Relaxed crystal structures

GeSe (R3m), relaxed in r2SCAN+rVV10:
{"group": "R3m", "cell": {"a": 3.913, "c": 10.384}, "sites": [["Ge", "3a", 0, 0, 0], ["Se", "3a", 0, 0, 0.4629]]}

GeSe (R-3m), relaxed in r2SCAN+rVV10:
{"group": "R-3m", "cell": {"a": 3.738, "c": 49.052}, "sites": [["Ge", "6c", 0, 0, 0.3138], ["Ge", "6c", 0, 0, 0.4394], ["Se", "6c", 0, 0, 0.047], ["Se", "6c", 0, 0, 0.1992]]}

Se2S (C2), relaxed in r2SCAN+rVV10:
{"group": "C2", "cell": {"a": 7.288, "b": 4.448, "c": 4.824, "beta": 90.69}, "sites": [["S", "2a", 0, 0.2165, 0], ["Se", "4c", 0.1148, 0.9098, 0.3256]]}

Se3S (P3121), relaxed in r2SCAN+rVV10:
{"group": "P3_121", "cell": {"a": 4.321, "c": 19.492}, "sites": [["S", "3a", 0.2005, 0, "1/3"], ["Se", "6c", 0.0055, 0.2304, 0.4136], ["Se", "3b", 0.2218, 0, "5/6"]]}

Se2S (P2/c), relaxed in r2SCAN+rVV10:
{"group": "P2/c", "cell": {"a": 4.75, "b": 4.314, "c": 8.03, "beta": 80.47}, "sites": [["S", "2f", 0.5, 0.5866, 0.25], ["Se", "4g", 0.2023, 0.8935, 0.142]]}

Se5S (C2), relaxed in r2SCAN+rVV10:
{"group": "C2", "cell": {"a": 7.367, "b": 4.372, "c": 9.857, "beta": 90.33}, "sites": [["S", "2a", 0, 0.2, 0], ["Se", "4c", 0.1151, 0.8912, 0.1593], ["Se", "4c", 0.8863, 0.8898, 0.33], ["Se", "2b", 0, 0.2296, 0.5]]}

Se5S (C2), relaxed in r2SCAN+D4:
{"group": "C2", "cell": {"a": 7.468, "b": 4.442, "c": 9.818, "beta": 90.33}, "sites": [["S", "2a", 0, 0.2, 0], ["Se", "4c", 0.1134, 0.8965, 0.1594], ["Se", "4c", 0.8882, 0.8945, 0.33], ["Se", "2b", 0, 0.2283, 0.5]]}

Se11S (P2), relaxed in r2SCAN+rVV10:
{"group": "P2", "cell": {"a": 7.402, "b": 4.339, "c": 9.962, "beta": 90.26}, "sites": [["S", "1a", 0, 0.2, 0], ["Se", "2e", 0.1123, 0.8925, 0.1606], ["Se", "2e", 0.8855, 0.8939, 0.3315], ["Se", "1b", 0, 0.2359, 0.5], ["Se", "1c", 0.5, 0.7403, 0], ["Se", "2e", 0.6168, 0.3971, 0.1656], ["Se", "2e", 0.3862, 0.3945, 0.3316], ["Se", "1d", 0.5, 0.7341, 0.5]]}

Se11S (C2), relaxed in r2SCAN+rVV10:
{"group": "C2", "cell": {"a": 7.407, "b": 4.332, "c": 19.931, "beta": 90.14}, "sites": [["S", "2a", 0, 0.2, 0], ["Se", "4c", 0.1154, 0.8898, 0.0788], ["Se", "4c", 0.8876, 0.8886, 0.1634], ["Se", "4c", 0.0016, 0.2302, 0.2475], ["Se", "4c", 0.1155, 0.8893, 0.3317], ["Se", "4c", 0.8861, 0.8894, 0.4158], ["Se", "2b", 0, 0.2304, 0.5]]}

Se11S (C2), relaxed in r2SCAN+rVV10:
{"group": "C2", "cell": {"a": 7.471, "b": 4.3, "c": 39.847, "beta": 90.09}, "sites": [["S", "4c", 0.9015, 0.904, 0.018], ["Se", "4c", -0.0049, 0.2348, 0.058], ["Se", "4c", 0.1087, 0.8952, 0.1003], ["Se", "4c", 0.8809, 0.8946, 0.1423], ["Se", "4c", -0.0046, 0.2368, 0.1843], ["Se", "4c", 0.1099, 0.8946, 0.2264], ["Se", "4c", 0.8828, 0.8946, 0.2685], ["Se", "4c", -0.0028, 0.2367, 0.3106], ["Se", "4c", 0.1117, 0.8946, 0.3527], ["Se", "4c", 0.8846, 0.8946, 0.3948], ["Se", "4c", -0.0009, 0.2367, 0.4369], ["Se", "4c", 0.1135, 0.8946, 0.4789]]}
